Relaxed structures from a DFT study of the reaction N2H4* → 2 NH2* on Ru(0001) precovered with 11.8 O per nm²

They can include metastable forms and reference structures, such as a clean host or a free molecule. Learned potentials proposed many of the starting structures, and made any amorphous part.

A slab (O12Ru64), relaxed in rev-vdW-DF2 with the first 32 atoms held:
76
Lattice="10.8425 0 0 -5.4212 9.3898 0 0 0 22.5" pbc="T T F"
Ru 0 1.565 6
Ru 2.711 1.565 6
Ru 5.421 1.565 6
Ru 8.132 1.565 6
Ru -1.355 3.912 6
Ru 1.355 3.912 6
Ru 4.066 3.912 6
Ru 6.777 3.912 6
Ru -2.711 6.26 6
Ru 0 6.26 6
Ru 2.711 6.26 6
Ru 5.421 6.26 6
Ru -4.066 8.607 6
Ru -1.355 8.607 6
Ru 1.355 8.607 6
Ru 4.066 8.607 6
Ru 1.355 0.783 8.138
Ru 4.066 0.783 8.138
Ru 6.777 0.783 8.138
Ru 9.487 0.783 8.138
Ru 0 3.13 8.138
Ru 2.711 3.13 8.138
Ru 5.421 3.13 8.138
Ru 8.132 3.13 8.138
Ru -1.355 5.477 8.138
Ru 1.355 5.477 8.138
Ru 4.066 5.477 8.138
Ru 6.777 5.477 8.138
Ru -2.711 7.825 8.138
Ru 0 7.825 8.138
Ru 2.711 7.825 8.138
Ru 5.421 7.825 8.138
Ru -0.002 1.567 10.249
Ru 5.415 1.565 10.247
Ru 2.704 1.566 10.275
Ru 8.129 1.567 10.292
Ru -1.362 3.921 10.268
Ru 1.354 3.914 10.259
Ru 4.057 3.914 10.256
Ru 6.775 3.922 10.264
Ru -2.717 6.264 10.284
Ru -0.011 6.263 10.259
Ru 2.703 6.26 10.272
Ru 5.424 6.264 10.257
Ru -4.068 8.601 10.264
Ru -1.362 8.601 10.262
Ru 1.337 8.613 10.269
Ru 4.075 8.612 10.265
Ru 2.711 3.175 12.324
Ru 1.393 0.815 12.414
Ru 4.024 0.818 12.416
Ru 0.061 3.132 12.406
Ru 5.358 3.132 12.407
Ru 1.443 5.426 12.375
Ru 3.977 5.426 12.371
Ru 2.71 7.801 12.403
Ru 6.766 0.789 12.502
Ru 9.5 0.789 12.5
Ru 8.131 3.124 12.494
Ru -1.332 5.459 12.476
Ru 6.747 5.458 12.479
Ru -2.713 7.846 12.477
Ru 0.021 7.811 12.474
Ru 5.396 7.808 12.474
O 0.148 6.169 13.642
O 5.267 6.167 13.647
O 0.132 1.63 13.68
O 5.292 1.628 13.678
O 8.133 1.571 13.706
O -1.268 3.897 13.669
O 6.687 3.895 13.67
O -2.712 6.264 13.68
O 1.387 8.549 13.676
O 4.031 8.548 13.676
O -4.057 8.662 13.672
O -1.367 8.663 13.669
